Relaxed structures from a DFT study of Cr on W's site beside O on Se's site in free-standing monolayer 2H-WSe2

They can include metastable forms and reference structures, such as a clean host or a free molecule. Learned potentials proposed many of the starting structures, and made any amorphous part.

A slab (CrOSe71W35, charge -2, net moment 2 μB), relaxed in HSE06:
108
Lattice="19.7233 0 0 -9.8616 17.0809 0 0 0 19" pbc="T T F"
Se -0.012 1.95 7.686
Se 3.261 1.904 7.93
Se 16.437 1.924 7.92
Se -1.661 4.767 7.908
Se 1.652 4.762 7.908
Se -0.001 7.616 7.944
Se -4.92 16.116 7.938
Se 4.929 16.125 7.931
Se 6.562 1.895 7.977
Se 9.859 1.899 7.987
Se 13.152 1.899 7.978
Se 4.93 4.746 7.964
Se 8.215 4.741 7.992
Se 11.502 4.742 7.991
Se 14.783 4.754 7.964
Se -3.292 7.601 7.967
Se 3.29 7.598 7.968
Se 6.572 7.589 7.988
Se 9.859 7.587 7.996
Se 13.147 7.592 7.989
Se -4.931 10.437 7.983
Se -1.643 10.447 7.974
Se 1.647 10.448 7.974
Se 4.935 10.442 7.983
Se 8.213 10.429 7.993
Se 11.51 10.427 7.993
Se 9.862 13.246 7.959
Se -6.571 13.276 7.96
Se -3.286 13.283 7.981
Se 0.003 13.289 7.977
Se 3.295 13.289 7.982
Se 6.587 13.292 7.962
Se -8.263 16.127 7.982
Se -1.641 16.131 7.979
Se 1.645 16.134 7.978
Se 8.307 16.173 8.007
Cr 0.068 0.264 9.508
W -1.572 2.845 9.509
W 1.525 2.839 9.508
W 9.862 -0.001 9.642
W 16.401 0.026 9.58
W 4.893 2.849 9.613
W 8.205 2.84 9.644
W 11.509 2.842 9.645
W 14.819 2.858 9.614
W -3.279 5.693 9.612
W -0.001 5.695 9.573
W 3.274 5.686 9.612
W 6.561 5.688 9.643
W 13.153 5.692 9.643
W -4.924 8.539 9.643
W -1.64 8.541 9.623
W 1.639 8.542 9.623
W 4.924 8.539 9.642
W -6.563 11.394 9.645
W -3.286 11.385 9.64
W 0.003 11.39 9.636
W 3.289 11.387 9.639
W 6.568 11.403 9.643
W 9.862 11.378 9.647
W -4.939 14.241 9.628
W -1.64 14.234 9.638
W 1.645 14.237 9.638
W 8.249 14.186 9.622
W 11.49 14.166 9.621
W 4.95 14.252 9.627
W -6.555 17.069 9.581
W -3.302 17.069 9.628
W 3.307 17.068 9.627
W 9.858 5.688 9.654
W 8.212 8.532 9.653
W 11.507 8.533 9.654
O -0.014 1.978 10.511
Se 8.353 16.251 11.142
Se 3.163 1.899 11.214
Se 16.538 1.915 11.226
Se -1.606 4.69 11.232
Se 1.596 4.684 11.233
Se -8.314 16.21 11.165
Se 6.529 1.893 11.284
Se 9.858 1.894 11.303
Se 13.185 1.894 11.283
Se 4.897 4.729 11.284
Se 8.203 4.735 11.306
Se 11.512 4.737 11.307
Se 14.817 4.738 11.285
Se -3.27 7.575 11.288
Se 0 7.566 11.268
Se 3.269 7.573 11.286
Se 6.56 7.583 11.306
Se 9.859 7.587 11.314
Se 13.159 7.586 11.307
Se -4.925 10.438 11.304
Se -1.639 10.432 11.293
Se 1.644 10.433 11.293
Se 4.93 10.442 11.302
Se 8.209 10.439 11.305
Se 11.513 10.437 11.306
Se -6.579 13.3 11.305
Se -3.294 13.291 11.292
Se 0.004 13.286 11.299
Se 3.303 13.296 11.288
Se 6.593 13.315 11.301
Se 9.863 13.275 11.307
Se -4.961 16.14 11.288
Se -1.653 16.134 11.295
Se 1.658 16.136 11.294
Se 4.97 16.148 11.291

A slab (CrOSe71W35, charge -2, net moment 4 μB), relaxed in HSE06:
108
Lattice="19.7233 0 0 -9.8616 17.0809 0 0 0 19" pbc="T T F"
Se 0 1.943 7.66
Se 3.283 1.92 7.905
Se 16.44 1.921 7.905
Se -1.658 4.753 7.893
Se 1.658 4.753 7.893
Se -3.288 7.59 7.949
Se 0 7.606 7.928
Se 3.288 7.59 7.949
Se -6.511 13.248 7.902
Se 6.511 13.248 7.902
Se -4.908 16.118 7.931
Se 4.908 16.118 7.931
Se 6.572 1.898 7.965
Se 9.862 1.902 7.975
Se 13.151 1.898 7.965
Se 8.22 4.747 7.976
Se 11.503 4.747 7.976
Se 4.941 4.751 7.951
Se 14.782 4.752 7.951
Se 6.578 7.596 7.972
Se 9.862 7.599 7.986
Se 13.146 7.596 7.972
Se -4.922 10.427 7.973
Se -1.641 10.438 7.956
Se 1.641 10.438 7.956
Se 4.922 10.427 7.973
Se 8.218 10.45 7.977
Se 11.505 10.45 7.977
Se -3.269 13.28 7.966
Se 0 13.28 7.961
Se 3.269 13.28 7.966
Se 9.862 13.343 8.022
Se -8.242 16.127 7.993
Se -1.636 16.131 7.963
Se 1.636 16.131 7.963
Se 8.242 16.126 7.992
Cr 0 0.268 9.51
W -1.561 2.832 9.495
W 1.561 2.833 9.495
W 3.331 0.029 9.569
W 9.862 -0.001 9.629
W 16.393 0.029 9.568
W 8.211 2.847 9.631
W 11.512 2.847 9.631
W 4.903 2.853 9.601
W 14.82 2.853 9.601
W -3.276 5.685 9.596
W 0 5.686 9.556
W 3.276 5.685 9.596
W 6.572 5.697 9.628
W 9.862 5.695 9.639
W 13.152 5.697 9.628
W -4.919 8.527 9.627
W -1.64 8.533 9.607
W 1.64 8.533 9.607
W 4.92 8.527 9.627
W 8.211 8.551 9.638
W 11.512 8.551 9.638
W -6.556 11.396 9.631
W -3.274 11.38 9.625
W 0 11.38 9.621
W 3.274 11.38 9.625
W 6.556 11.396 9.631
W 9.862 11.395 9.634
W -8.052 14.183 9.614
W -4.925 14.22 9.616
W -1.632 14.234 9.625
W 1.632 14.234 9.625
W 4.925 14.22 9.616
W 8.053 14.183 9.614
W -3.288 17.068 9.616
W 3.288 17.068 9.616
O 0 1.97 10.495
Se -8.291 16.197 11.142
Se 8.291 16.197 11.142
Se 3.183 1.914 11.215
Se 16.54 1.914 11.215
Se -1.602 4.68 11.215
Se 1.602 4.68 11.215
Se 9.862 13.363 11.221
Se 6.54 1.895 11.271
Se 9.862 1.898 11.288
Se 13.183 1.895 11.271
Se 4.907 4.737 11.268
Se 8.209 4.743 11.293
Se 11.514 4.743 11.293
Se 14.817 4.737 11.268
Se -3.266 7.565 11.273
Se 0 7.557 11.251
Se 3.266 7.565 11.273
Se 6.565 7.591 11.293
Se 9.862 7.6 11.294
Se 13.158 7.591 11.293
Se -4.915 10.426 11.284
Se -1.636 10.421 11.281
Se 1.637 10.421 11.28
Se 4.916 10.426 11.284
Se 8.215 10.457 11.293
Se 11.508 10.457 11.293
Se -6.513 13.268 11.34
Se -3.276 13.285 11.279
Se 0 13.277 11.286
Se 3.276 13.285 11.279
Se 6.513 13.268 11.34
Se -4.949 16.14 11.27
Se -1.648 16.133 11.285
Se 1.648 16.133 11.285
Se 4.949 16.14 11.27

A slab (CrOSe71W35), relaxed in HSE06:
108
Lattice="19.7233 0 0 -9.8616 17.0809 0 0 0 19" pbc="T T F"
Se 0 1.844 7.718
Se 3.273 1.913 7.898
Se 6.567 1.906 7.943
Se 13.156 1.906 7.942
Se 16.451 1.913 7.897
Se -1.649 4.724 7.896
Se 1.649 4.724 7.896
Se 4.936 4.749 7.934
Se 14.787 4.749 7.933
Se -3.289 7.587 7.939
Se 0 7.594 7.918
Se 3.289 7.586 7.939
Se -1.646 10.441 7.945
Se 1.646 10.44 7.944
Se -6.583 13.299 7.938
Se -3.289 13.289 7.946
Se 0 13.29 7.947
Se 3.289 13.289 7.945
Se 6.583 13.299 7.938
Se 9.862 13.293 7.926
Se -4.932 16.134 7.919
Se -1.645 16.14 7.948
Se 1.645 16.14 7.947
Se 4.932 16.134 7.917
Se -8.283 16.175 7.941
Se 8.283 16.175 7.94
Se 9.862 1.906 7.955
Se 8.219 4.75 7.958
Se 11.504 4.75 7.957
Se 6.577 7.596 7.956
Se 9.862 7.597 7.961
Se 13.147 7.597 7.956
Se -4.936 10.443 7.952
Se 4.936 10.442 7.952
Se 8.22 10.445 7.955
Se 11.504 10.445 7.955
Cr 0 0.139 9.47
W -1.525 2.775 9.495
W 1.525 2.775 9.496
W 3.264 0.011 9.556
W 6.557 0.006 9.599
W 9.862 0.007 9.61
W 13.167 0.006 9.598
W 16.459 0.011 9.555
W 8.209 2.849 9.614
W 11.514 2.849 9.613
W 4.902 2.853 9.589
W 14.822 2.853 9.588
W 0 5.672 9.554
W 3.278 5.67 9.585
W 6.567 5.694 9.612
W 9.862 5.698 9.621
W 13.156 5.694 9.612
W 16.446 5.67 9.584
W -4.926 8.539 9.611
W -1.639 8.529 9.595
W 1.639 8.529 9.595
W 4.926 8.539 9.611
W 8.217 8.548 9.62
W 11.506 8.548 9.62
W -6.579 11.405 9.61
W -3.29 11.391 9.608
W 0 11.388 9.605
W 3.29 11.391 9.607
W 6.58 11.405 9.61
W 9.862 11.408 9.61
W -1.647 14.24 9.607
W 1.647 14.24 9.606
W -8.239 14.268 9.583
W -4.941 14.25 9.597
W 4.941 14.25 9.595
W 8.239 14.268 9.583
O 0 1.877 10.484
Se -8.335 16.261 11.144
Se 8.334 16.261 11.143
Se 3.183 1.904 11.21
Se 16.54 1.903 11.209
Se -1.599 4.655 11.204
Se 1.599 4.655 11.204
Se 0 7.553 11.243
Se -4.971 16.153 11.248
Se 4.971 16.153 11.247
Se 6.539 1.902 11.261
Se 9.862 1.902 11.273
Se 13.184 1.902 11.26
Se 4.907 4.735 11.26
Se 8.21 4.745 11.277
Se 11.514 4.745 11.277
Se 14.817 4.735 11.26
Se -3.271 7.565 11.256
Se 3.271 7.565 11.256
Se 6.567 7.593 11.276
Se 9.862 7.599 11.282
Se 13.157 7.593 11.275
Se -4.933 10.445 11.269
Se -1.643 10.429 11.261
Se 1.643 10.429 11.261
Se 4.933 10.445 11.269
Se 8.219 10.457 11.274
Se 11.504 10.457 11.274
Se -6.596 13.326 11.258
Se -3.298 13.296 11.263
Se 0 13.288 11.266
Se 3.299 13.296 11.262
Se 6.596 13.326 11.257
Se 9.862 13.327 11.26
Se -1.656 16.141 11.264
Se 1.657 16.141 11.264

A slab (CrOSe71W35, charge -1, net moment 1 μB), relaxed in HSE06:
108
Lattice="19.7233 0 0 -9.8616 17.0809 0 0 0 19" pbc="T T F"
Se 0 1.966 7.694
Se 3.263 1.905 7.918
Se 16.46 1.906 7.919
Se -1.659 4.778 7.897
Se 1.659 4.778 7.897
Se 0 7.621 7.933
Se 9.862 13.226 7.946
Se -4.939 16.122 7.935
Se 4.94 16.122 7.935
Se 6.562 1.898 7.965
Se 9.862 1.897 7.976
Se 13.162 1.898 7.966
Se 4.934 4.747 7.953
Se 8.218 4.738 7.98
Se 11.506 4.738 7.98
Se 14.79 4.747 7.953
Se -3.292 7.601 7.958
Se 3.292 7.601 7.957
Se 6.574 7.585 7.979
Se 9.862 7.58 7.985
Se 13.15 7.585 7.979
Se -4.935 10.437 7.973
Se 4.936 10.437 7.973
Se 8.213 10.417 7.983
Se 11.51 10.417 7.983
Se -1.647 10.45 7.964
Se 1.647 10.45 7.964
Se -6.586 13.278 7.954
Se -3.295 13.286 7.971
Se 0 13.292 7.967
Se 3.295 13.286 7.971
Se 6.586 13.278 7.954
Se -8.302 16.135 7.981
Se -1.648 16.134 7.969
Se 1.648 16.134 7.969
Se 8.302 16.135 7.981
Cr 0 0.286 9.493
W -1.533 2.852 9.499
W 1.533 2.852 9.498
W 9.862 0 9.631
W 8.207 2.838 9.634
W 11.516 2.838 9.634
W 4.893 2.851 9.605
W 14.83 2.851 9.605
W -3.281 5.689 9.603
W 0 5.702 9.565
W 3.281 5.689 9.603
W 6.563 5.683 9.633
W 9.862 5.683 9.644
W 13.16 5.683 9.634
W -4.925 8.537 9.633
W -1.64 8.542 9.614
W 1.64 8.542 9.614
W 4.926 8.537 9.633
W 8.214 8.524 9.644
W 11.509 8.524 9.644
W -6.57 11.391 9.635
W -3.291 11.387 9.63
W 0 11.393 9.626
W 3.291 11.387 9.63
W 6.57 11.391 9.635
W 9.862 11.365 9.639
W -4.95 14.243 9.619
W -1.647 14.236 9.628
W 1.647 14.236 9.628
W 4.951 14.243 9.619
W 8.256 14.169 9.613
W 11.467 14.169 9.613
W -6.588 17.077 9.575
W -3.311 17.076 9.618
W 3.311 17.076 9.618
W 6.588 17.077 9.575
O 0 2.001 10.511
Se 3.163 1.902 11.211
Se 16.561 1.902 11.211
Se -1.601 4.696 11.226
Se 1.602 4.696 11.225
Se -8.346 16.219 11.152
Se 8.346 16.219 11.152
Se 6.53 1.895 11.276
Se 9.862 1.893 11.293
Se 13.193 1.895 11.276
Se 4.9 4.73 11.278
Se 8.207 4.732 11.297
Se 11.517 4.732 11.297
Se 14.823 4.73 11.278
Se -3.271 7.576 11.279
Se 0 7.572 11.261
Se 3.271 7.576 11.278
Se 6.561 7.578 11.298
Se 9.862 7.579 11.306
Se 13.162 7.578 11.298
Se -4.929 10.438 11.295
Se -1.642 10.435 11.284
Se 1.642 10.435 11.284
Se 4.929 10.438 11.295
Se 8.21 10.427 11.299
Se 11.514 10.427 11.299
Se -6.591 13.302 11.293
Se -3.302 13.294 11.282
Se 0 13.29 11.289
Se 3.302 13.294 11.282
Se 6.592 13.302 11.293
Se 9.862 13.256 11.304
Se -4.978 16.145 11.272
Se -1.66 16.137 11.283
Se 1.66 16.137 11.284
Se 4.978 16.145 11.272

A slab (CrOSe71W35), relaxed in rev-vdW-DF2:
108
Lattice="19.8263 0 0 -9.9132 17.1701 0 0 0 19" pbc="T T F"
Se 0.001 1.849 7.695
Se 3.296 1.922 7.88
Se 6.603 1.913 7.927
Se 9.913 1.913 7.938
Se 13.223 1.913 7.925
Se 16.531 1.922 7.877
Se -1.658 4.746 7.878
Se 1.658 4.746 7.879
Se 4.962 4.771 7.918
Se 8.262 4.771 7.941
Se 11.564 4.771 7.941
Se 14.864 4.772 7.917
Se -3.306 7.624 7.923
Se 0 7.63 7.902
Se 3.306 7.623 7.923
Se 6.611 7.633 7.939
Se 9.913 7.633 7.945
Se 13.215 7.633 7.939
Se -4.962 10.494 7.936
Se -1.655 10.492 7.928
Se 1.654 10.491 7.928
Se 4.962 10.494 7.935
Se 8.262 10.496 7.939
Se 11.564 10.496 7.939
Se -6.616 13.365 7.92
Se -3.307 13.355 7.929
Se 0 13.356 7.93
Se 3.307 13.355 7.928
Se 6.617 13.365 7.919
Se 9.914 13.358 7.913
Se -4.959 16.215 7.9
Se -1.654 16.221 7.931
Se 1.653 16.221 7.93
Se 4.959 16.215 7.898
Se -8.323 16.252 7.923
Se 8.324 16.252 7.922
Cr 0 0.139 9.476
W -1.537 2.786 9.495
W 1.537 2.786 9.496
W 3.285 0.013 9.557
W 6.59 0.003 9.602
W 9.913 0.003 9.613
W 13.236 0.002 9.6
W 16.541 0.013 9.555
W 4.929 2.864 9.592
W 8.252 2.861 9.617
W 11.574 2.861 9.616
W 14.897 2.864 9.59
W 0 5.697 9.556
W 3.294 5.697 9.589
W 6.602 5.721 9.616
W 9.913 5.724 9.625
W 13.224 5.721 9.615
W 16.533 5.697 9.588
W -4.951 8.58 9.614
W -1.648 8.571 9.598
W 1.648 8.571 9.598
W 4.952 8.58 9.614
W 8.26 8.589 9.623
W 11.567 8.59 9.623
W -3.307 11.447 9.611
W 0 11.444 9.608
W 3.307 11.447 9.61
W -6.614 11.462 9.614
W 6.614 11.462 9.613
W 9.913 11.462 9.614
W -8.277 14.335 9.589
W -4.968 14.322 9.599
W -1.655 14.311 9.609
W 1.655 14.311 9.609
W 4.968 14.322 9.598
W 8.277 14.335 9.588
O 0 1.87 10.496
Se 3.202 1.911 11.232
Se 16.624 1.911 11.23
Se -1.607 4.673 11.226
Se 1.607 4.673 11.227
Se -8.376 16.34 11.168
Se 8.375 16.34 11.166
Se 6.575 1.908 11.284
Se 9.914 1.908 11.296
Se 13.252 1.908 11.282
Se 4.933 4.757 11.283
Se 8.253 4.767 11.3
Se 11.574 4.766 11.3
Se 14.894 4.757 11.282
Se -3.288 7.601 11.28
Se 0 7.588 11.265
Se 3.288 7.602 11.28
Se 6.601 7.629 11.299
Se 9.913 7.635 11.305
Se 13.226 7.629 11.299
Se -4.959 10.496 11.292
Se -1.651 10.48 11.284
Se 1.652 10.48 11.284
Se 4.958 10.496 11.291
Se 8.261 10.508 11.297
Se 11.565 10.507 11.298
Se -6.628 13.391 11.283
Se -3.316 13.362 11.285
Se 0 13.355 11.288
Se 3.316 13.363 11.284
Se 6.628 13.392 11.282
Se 9.913 13.391 11.282
Se -4.998 16.235 11.271
Se -1.665 16.222 11.287
Se 1.666 16.222 11.286
Se 4.999 16.235 11.269

A slab (CrOSe71W35, charge -1, net moment 1 μB), relaxed in rev-vdW-DF2:
108
Lattice="19.8263 0 0 -9.9132 17.1701 0 0 0 19" pbc="T T F"
Se 0.001 1.929 7.681
Se 3.285 1.923 7.887
Se 6.596 1.911 7.939
Se 13.231 1.91 7.94
Se 16.542 1.922 7.887
Se -1.664 4.785 7.879
Se 1.664 4.785 7.879
Se 4.958 4.775 7.928
Se 14.868 4.774 7.928
Se -3.307 7.639 7.933
Se 3.307 7.639 7.933
Se 0 7.653 7.91
Se -4.963 10.496 7.949
Se -1.655 10.504 7.94
Se 1.655 10.504 7.94
Se 4.963 10.496 7.949
Se 9.913 13.31 7.92
Se -6.62 13.356 7.922
Se -3.313 13.359 7.945
Se 0 13.363 7.941
Se 3.313 13.359 7.945
Se 6.62 13.355 7.922
Se -4.977 16.214 7.912
Se -1.659 16.222 7.944
Se 1.659 16.222 7.943
Se 4.977 16.213 7.911
Se 9.913 1.91 7.951
Se 8.261 4.767 7.955
Se 11.566 4.767 7.955
Se 6.608 7.629 7.954
Se 9.914 7.626 7.961
Se 13.219 7.629 7.954
Se 8.257 10.48 7.957
Se 11.569 10.48 7.957
Se -8.361 16.233 7.959
Se 8.363 16.233 7.96
Cr 0 0.283 9.479
W -1.537 2.837 9.496
W 1.538 2.837 9.496
W 3.271 0.013 9.564
W 6.58 -0.001 9.611
W 9.913 0.002 9.625
W 13.246 -0.002 9.611
W 16.555 0.012 9.564
W 4.919 2.867 9.599
W 8.25 2.856 9.628
W 11.576 2.855 9.628
W 14.908 2.867 9.6
W -3.295 5.716 9.598
W 0 5.723 9.561
W 3.295 5.716 9.598
W 6.598 5.717 9.628
W 9.914 5.717 9.638
W 13.228 5.717 9.628
W -4.949 8.583 9.628
W -1.648 8.585 9.609
W 1.648 8.585 9.609
W 4.95 8.583 9.628
W 8.257 8.576 9.639
W 11.57 8.576 9.639
W -3.308 11.45 9.624
W 3.308 11.45 9.624
W 9.913 11.435 9.632
W -6.608 11.462 9.629
W 0 11.454 9.62
W 6.607 11.462 9.629
W -4.981 14.32 9.611
W -1.656 14.313 9.621
W 1.656 14.314 9.621
W 4.981 14.32 9.611
W 8.291 14.258 9.604
W 11.536 14.259 9.605
O 0 1.968 10.524
Se 3.183 1.916 11.232
Se 16.644 1.915 11.231
Se -1.608 4.704 11.237
Se 1.609 4.705 11.237
Se -8.41 16.324 11.15
Se 8.411 16.325 11.151
Se 6.564 1.907 11.289
Se 9.913 1.905 11.306
Se 13.262 1.906 11.29
Se 4.926 4.757 11.292
Se 8.25 4.76 11.311
Se 11.577 4.76 11.311
Se 14.901 4.757 11.292
Se -3.286 7.614 11.293
Se 0 7.606 11.275
Se 3.286 7.614 11.293
Se 6.596 7.623 11.312
Se 9.914 7.625 11.319
Se 13.231 7.623 11.312
Se -4.957 10.497 11.307
Se -1.651 10.491 11.297
Se 1.651 10.49 11.297
Se 4.957 10.497 11.307
Se 8.254 10.491 11.312
Se 11.572 10.491 11.312
Se 9.913 13.342 11.312
Se -6.627 13.382 11.309
Se -3.321 13.368 11.294
Se 0 13.362 11.301
Se 3.321 13.368 11.294
Se 6.627 13.382 11.309
Se -5.018 16.238 11.278
Se -1.672 16.224 11.296
Se 1.671 16.224 11.296
Se 5.018 16.238 11.278

A slab (CrOSe71W35, charge -2, net moment 2 μB), relaxed in rev-vdW-DF2:
108
Lattice="19.8263 0 0 -9.9132 17.1701 0 0 0 19" pbc="T T F"
Se -0.002 1.941 7.671
Se 3.29 1.92 7.9
Se 16.533 1.924 7.898
Se -1.662 4.778 7.892
Se 1.661 4.777 7.892
Se 4.959 4.774 7.942
Se 14.865 4.775 7.942
Se -3.307 7.635 7.947
Se 3.305 7.636 7.947
Se -0.001 7.652 7.923
Se 9.913 13.326 7.934
Se -6.611 13.356 7.933
Se 6.615 13.36 7.933
Se -4.953 16.204 7.912
Se 4.956 16.206 7.908
Se 6.599 1.906 7.955
Se 9.913 1.909 7.963
Se 13.226 1.907 7.954
Se 8.259 4.768 7.969
Se 11.565 4.767 7.969
Se 6.607 7.632 7.966
Se 9.912 7.629 7.973
Se 13.217 7.633 7.966
Se -4.96 10.495 7.963
Se -1.654 10.5 7.952
Se 1.654 10.5 7.951
Se 4.96 10.497 7.963
Se 8.258 10.487 7.968
Se 11.567 10.487 7.968
Se -3.307 13.355 7.958
Se 0 13.357 7.954
Se 3.309 13.357 7.958
Se -8.331 16.237 7.972
Se -1.652 16.216 7.955
Se 1.654 16.217 7.955
Se 8.345 16.249 7.981
Cr 0.016 0.268 9.493
W -1.554 2.833 9.508
W 1.547 2.832 9.507
W 3.324 0.008 9.575
W 9.913 0 9.638
W 16.499 0.014 9.574
W 4.92 2.865 9.611
W 8.252 2.855 9.641
W 11.573 2.855 9.641
W 14.904 2.866 9.611
W -3.291 5.714 9.61
W 0 5.722 9.573
W 3.29 5.713 9.61
W 6.598 5.722 9.64
W 13.225 5.722 9.64
W -4.95 8.583 9.64
W -1.648 8.583 9.622
W 1.647 8.584 9.622
W 4.949 8.584 9.64
W 8.255 8.581 9.65
W 11.569 8.581 9.65
W -3.303 11.448 9.636
W 0.001 11.448 9.633
W 3.302 11.449 9.636
W 9.913 11.446 9.642
W -6.605 11.464 9.64
W 6.605 11.467 9.64
W -4.971 14.32 9.623
W -1.652 14.309 9.634
W 1.653 14.31 9.634
W 4.974 14.323 9.623
W 8.281 14.263 9.615
W 11.549 14.257 9.615
W -3.324 17.155 9.624
W 3.328 17.155 9.623
W 9.913 5.719 9.65
O -0.001 1.969 10.529
Se 3.19 1.912 11.24
Se 16.634 1.914 11.241
Se -1.609 4.7 11.247
Se 1.607 4.699 11.247
Se -8.384 16.323 11.159
Se 8.396 16.335 11.152
Se 6.567 1.902 11.299
Se 9.913 1.904 11.319
Se 13.258 1.902 11.299
Se 4.926 4.756 11.301
Se 8.249 4.762 11.321
Se 11.576 4.761 11.322
Se 14.898 4.757 11.301
Se -3.287 7.611 11.304
Se -0.001 7.604 11.288
Se 3.286 7.611 11.303
Se 6.596 7.627 11.323
Se 9.912 7.63 11.329
Se 13.229 7.627 11.323
Se -4.955 10.497 11.317
Se -1.65 10.486 11.31
Se 1.65 10.486 11.311
Se 4.955 10.499 11.316
Se 8.255 10.498 11.321
Se 11.57 10.498 11.322
Se -6.62 13.381 11.321
Se -3.316 13.364 11.307
Se 0.001 13.356 11.315
Se 3.318 13.366 11.306
Se 6.623 13.385 11.32
Se 9.913 13.357 11.32
Se -4.996 16.228 11.303
Se -1.665 16.219 11.31
Se 1.667 16.22 11.309
Se 4.999 16.23 11.305
